Relaxed structures: I-42d CaGeN2(110) on R-3m RbTmO2(0001)

3 cells of CaGeN2(110) on 8 of RbTmO2(0001), with [001] along [11-20]; the film is strained by +2.2% and −3.7% in the plane and +0.0% along its normal. The learned potential PET-MAD placed the film on the substrate, for up to three pairs of terminations. DFT then relaxed up to 6 Å on each side of the interface, with the rest of the substrate held and the rest of the film rigid, and the same atoms of each slab alone.

The interface (30 Ca, 30 Ge, 60 N, 48 O, 24 Rb and 24 Tm atoms), relaxed in r2SCAN+rVV10:
216
Lattice="3.4033 -5.8946 0 11.9115 2.9473 0 0 0 53.76" pbc="T T F"
Rb 4.979 -3.022 6.836
Rb 11.785 -3.022 6.836
Rb 3.277 -0.075 6.836
Rb 10.084 -0.075 6.836
O 6.743 -3.964 8.684
O 5.041 -1.017 8.684
O 11.848 -1.017 8.684
O 10.146 1.931 8.684
O 3.443 -3.903 8.789
O 10.25 -3.903 8.789
O 1.742 -0.956 8.789
O 8.548 -0.956 8.789
Tm 6.812 -1.96 9.796
Tm 13.618 -1.96 9.796
Tm 5.11 0.988 9.796
Tm 11.916 0.988 9.796
Tm 5.092 -4.917 9.943
Tm 3.39 -1.97 9.943
Tm 10.197 -1.97 9.943
Tm 8.495 0.977 9.943
O 8.47 -2.966 11.035
O 6.769 -0.019 11.035
O 13.575 -0.019 11.035
O 11.873 2.928 11.035
O 5.127 -2.931 11.087
O 11.934 -2.931 11.087
O 3.425 0.017 11.087
O 10.232 0.017 11.087
Rb 3.403 -3.93 13.139
Rb 6.806 -3.93 13.139
Rb 10.21 -3.93 13.139
Rb 1.702 -0.982 13.139
Rb 5.105 -0.982 13.139
Rb 8.508 -0.982 13.139
Rb 11.912 -0.982 13.139
Rb 10.21 1.965 13.139
O 5.105 -4.912 15.246
O 3.403 -1.965 15.246
O 6.806 -1.965 15.246
O 10.21 -1.965 15.246
O 13.613 -1.965 15.246
O 5.105 0.982 15.246
O 8.508 0.982 15.246
O 11.912 0.982 15.246
Tm 1.702 -2.947 16.369
Tm 5.105 -2.947 16.369
Tm 8.508 -2.947 16.369
Tm 11.912 -2.947 16.369
Tm 0 0 16.369
Tm 3.403 0 16.369
Tm 6.806 0 16.369
Tm 10.21 0 16.369
O 3.403 -3.93 17.493
O 6.807 -3.93 17.493
O 10.21 -3.93 17.493
O 1.702 -0.982 17.493
O 5.105 -0.982 17.493
O 8.508 -0.982 17.493
O 11.912 -0.982 17.493
O 10.21 1.965 17.493
Rb 5.105 -4.912 19.599
Rb 3.403 -1.965 19.599
Rb 6.806 -1.965 19.599
Rb 10.21 -1.965 19.599
Rb 13.613 -1.965 19.599
Rb 5.105 0.982 19.599
Rb 8.508 0.982 19.599
Rb 11.912 0.982 19.599
O 3.431 -5.887 21.717
O 5.081 -2.963 21.671
O 11.889 -2.962 21.674
O 1.726 -2.931 21.716
O 8.531 -2.923 21.733
O 3.376 -0.022 21.684
O 6.84 0.003 21.735
O 10.18 -0.019 21.683
Tm 3.384 -3.945 22.849
Tm 6.815 -3.925 22.778
Tm 5.117 -0.986 22.78
Tm 11.914 -0.975 22.764
Tm 10.217 1.959 22.768
Tm 10.203 -3.937 22.908
Tm 1.688 -0.994 22.916
Tm 8.483 -0.999 22.912
O 6.741 -2.009 23.914
O 13.586 -1.982 23.862
O 11.86 0.949 23.895
O 5.067 0.959 23.861
O 5.155 -4.893 23.967
O 3.449 -1.94 23.977
O 10.278 -1.941 23.981
O 8.562 1.028 23.977
Rb 4.95 -3.077 25.796
Rb 12.16 -2.79 25.789
Rb 10.235 0.003 25.822
Rb 3.668 0.124 25.833
N 11.12 -0.833 28.843
N 4.35 -4.714 28.86
Ca 0.863 -1.256 29.005
N 6.069 0.238 28.959
Ca 10.957 -3.322 29.114
Ca 5.967 -2.231 29.101
Ge 2.708 -4.569 29.481
Ge 9.516 -0.657 29.528
N 13.313 -2.919 29.622
N 3.139 -0.944 29.634
Ge 4.435 0.358 29.582
N 8.223 -1.947 29.67
N 2.464 -3.507 30.946
N 7.517 -4.454 31
N 9.262 0.437 30.959
Ca 5.18 -4.937 31.139
Ca 12.023 -1.016 31.105
Ge 8.51 -2.912 31.241
Ge 3.405 -1.936 31.203
Ca 6.936 -0.066 31.198
Ge 10.223 2.002 31.192
N 5.258 -1.853 31.448
N 12.077 2.056 31.417
N 10.365 -2.835 31.458
N 12.927 -3.298 32.812
N 7.807 -2.272 32.829
N 2.705 -1.335 32.814
Ca 2.604 -4.44 33.143
Ge 11.083 -3.417 33.092
Ge 5.965 -2.436 33.093
Ge 0.862 -1.452 33.079
Ca 9.455 -0.525 33.148
Ca 4.316 0.442 33.153
N 4.947 -3.966 33.402
N 11.776 -0.047 33.39
N 6.644 0.958 33.41
N 10.903 -2.491 34.708
N 5.798 -1.509 34.708
N 0.693 -0.526 34.708
Ge 5.118 -4.885 35.014
Ca 8.536 -2.946 35.014
Ca 3.431 -1.964 35.014
Ge 11.925 -0.956 35.014
Ge 6.82 0.027 35.014
Ca 10.238 1.966 35.014
N 6.961 -4.776 35.316
N 13.768 -0.846 35.316
N 8.663 0.136 35.316
N 4.407 -4.287 36.635
N 11.214 -0.357 36.635
N 6.109 0.626 36.635
Ge 2.564 -4.394 36.937
Ca 11.089 -3.437 36.936
Ca 5.984 -2.455 36.936
Ca 0.879 -1.472 36.936
Ge 9.371 -0.465 36.937
Ge 4.266 0.518 36.937
N 13.458 -2.985 37.241
N 8.353 -2.003 37.241
N 3.249 -1.021 37.241
N 7.5 -4.456 38.553
N 2.395 -3.473 38.553
N 9.201 0.456 38.553
Ca 5.133 -4.911 38.859
Ge 8.522 -2.92 38.859
Ge 3.417 -1.938 38.859
Ca 11.939 -0.981 38.859
Ca 6.835 0.001 38.859
Ge 10.223 1.992 38.859
N 10.364 -2.811 39.161
N 5.26 -1.829 39.161
N 12.066 2.101 39.161
N 12.915 -3.304 40.48
N 7.81 -2.322 40.48
N 2.705 -1.339 40.48
Ca 2.581 -4.42 40.78
Ge 11.072 -3.412 40.782
Ge 5.968 -2.429 40.782
Ge 0.863 -1.447 40.782
Ca 9.387 -0.49 40.78
Ca 4.282 0.493 40.78
N 4.95 -3.968 41.086
N 11.757 -0.038 41.086
N 6.652 0.944 41.086
N 10.906 -2.488 42.392
N 5.801 -1.506 42.392
N 0.696 -0.523 42.392
Ge 5.119 -4.89 42.706
Ca 8.577 -2.979 42.658
Ca 3.472 -1.997 42.658
Ge 11.926 -0.961 42.706
Ge 6.821 0.022 42.706
Ca 10.278 1.933 42.658
N 6.96 -4.756 42.977
N 13.767 -0.827 42.977
N 8.662 0.156 42.977
N 4.408 -4.302 44.346
N 11.214 -0.373 44.346
N 6.109 0.61 44.346
Ge 2.558 -4.387 44.581
Ca 11.178 -3.494 44.645
Ca 6.073 -2.511 44.645
Ca 0.969 -1.529 44.645
Ge 9.365 -0.457 44.581
Ge 4.26 0.525 44.581
N 13.483 -2.977 44.842
N 8.378 -1.994 44.842
N 3.273 -1.012 44.842
N 7.379 -4.387 46.144
N 2.274 -3.404 46.144
N 9.081 0.526 46.144
Ge 8.686 -3.111 46.245
Ge 3.582 -2.128 46.245
Ge 10.388 1.801 46.245
Ca 5.079 -4.732 46.744
Ca 11.886 -0.802 46.744
Ca 6.781 0.181 46.744
N 10.303 -3.251 46.886
N 5.198 -2.269 46.886
N 12.004 1.661 46.886

The strained slab of I-42d CaGeN2(110) alone (30 Ca, 30 Ge and 60 N atoms), relaxed in r2SCAN+rVV10:
120
Lattice="3.4033 -5.8946 0 11.9115 2.9473 0 0 0 32" pbc="T T F"
N 4.346 -4.713 7.015
N 11.15 -0.788 7.012
N 6.048 0.2 7.014
Ca 11.036 -3.247 7.166
Ca 5.929 -2.262 7.166
Ca 0.828 -1.278 7.166
Ge 2.726 -4.576 7.657
Ge 9.531 -0.648 7.655
Ge 4.428 0.337 7.656
N 13.324 -2.903 7.756
N 8.216 -1.921 7.757
N 3.116 -0.939 7.755
N 7.537 -4.455 9.069
N 2.43 -3.471 9.067
N 9.239 0.457 9.067
Ca 5.215 -4.955 9.255
Ge 8.509 -2.905 9.318
Ge 3.405 -1.922 9.318
Ca 12.02 -1.025 9.252
Ca 6.917 -0.044 9.254
Ge 10.211 2.007 9.317
N 10.361 -2.83 9.548
N 5.257 -1.848 9.548
N 12.063 2.083 9.547
N 12.913 -3.276 10.924
N 7.808 -2.292 10.924
N 2.703 -1.309 10.924
Ca 2.618 -4.444 11.249
Ge 11.07 -3.409 11.191
Ge 5.965 -2.426 11.191
Ge 0.86 -1.444 11.191
Ca 9.426 -0.515 11.249
Ca 4.322 0.466 11.25
N 4.947 -3.956 11.506
N 11.756 -0.027 11.505
N 6.65 0.956 11.505
N 10.899 -2.482 12.812
N 5.794 -1.5 12.812
N 0.689 -0.518 12.812
Ge 5.114 -4.877 13.119
Ca 8.532 -2.937 13.119
Ca 3.427 -1.955 13.119
Ge 11.921 -0.947 13.119
Ge 6.816 0.035 13.119
Ca 10.234 1.975 13.119
N 6.957 -4.768 13.42
N 13.764 -0.838 13.42
N 8.659 0.145 13.42
N 4.403 -4.278 14.739
N 11.21 -0.348 14.739
N 6.105 0.634 14.739
Ge 2.561 -4.386 15.041
Ca 11.085 -3.429 15.04
Ca 5.98 -2.446 15.04
Ca 0.875 -1.464 15.04
Ge 9.367 -0.456 15.041
Ge 4.262 0.526 15.041
N 13.454 -2.977 15.345
N 8.35 -1.994 15.345
N 3.245 -1.012 15.345
N 7.496 -4.447 16.657
N 2.391 -3.465 16.657
N 9.197 0.465 16.657
Ca 5.129 -4.902 16.963
Ge 8.518 -2.912 16.963
Ge 3.413 -1.929 16.963
Ca 11.936 -0.973 16.963
Ca 6.831 0.01 16.963
Ge 10.219 2 16.963
N 10.361 -2.803 17.265
N 5.256 -1.82 17.265
N 12.062 2.11 17.265
N 12.912 -3.296 18.584
N 7.807 -2.313 18.584
N 2.702 -1.331 18.584
Ca 2.577 -4.411 18.884
Ge 11.069 -3.403 18.886
Ge 5.964 -2.421 18.886
Ge 0.859 -1.438 18.886
Ca 9.384 -0.481 18.884
Ca 4.279 0.501 18.884
N 4.946 -3.959 19.19
N 11.753 -0.03 19.19
N 6.648 0.953 19.19
N 10.902 -2.48 20.496
N 5.797 -1.497 20.496
N 0.692 -0.515 20.496
Ge 5.115 -4.882 20.811
Ca 8.573 -2.971 20.762
Ca 3.468 -1.988 20.762
Ge 11.922 -0.952 20.811
Ge 6.817 0.03 20.811
Ca 10.274 1.942 20.762
N 6.956 -4.748 21.081
N 13.763 -0.818 21.081
N 8.658 0.164 21.081
N 4.404 -4.294 22.45
N 11.21 -0.364 22.45
N 6.106 0.618 22.45
Ge 2.555 -4.378 22.685
Ca 11.175 -3.485 22.749
Ca 6.07 -2.503 22.749
Ca 0.965 -1.52 22.749
Ge 9.361 -0.449 22.685
Ge 4.256 0.534 22.685
N 13.48 -2.968 22.946
N 8.375 -1.986 22.946
N 3.27 -1.003 22.946
N 7.375 -4.378 24.249
N 2.27 -3.396 24.249
N 9.077 0.534 24.249
Ge 8.683 -3.102 24.349
Ge 3.578 -2.12 24.349
Ge 10.384 1.81 24.349
Ca 5.076 -4.723 24.848
Ca 11.882 -0.793 24.848
Ca 6.777 0.189 24.848
N 10.299 -3.243 24.99
N 5.194 -2.26 24.99
N 12.001 1.669 24.99
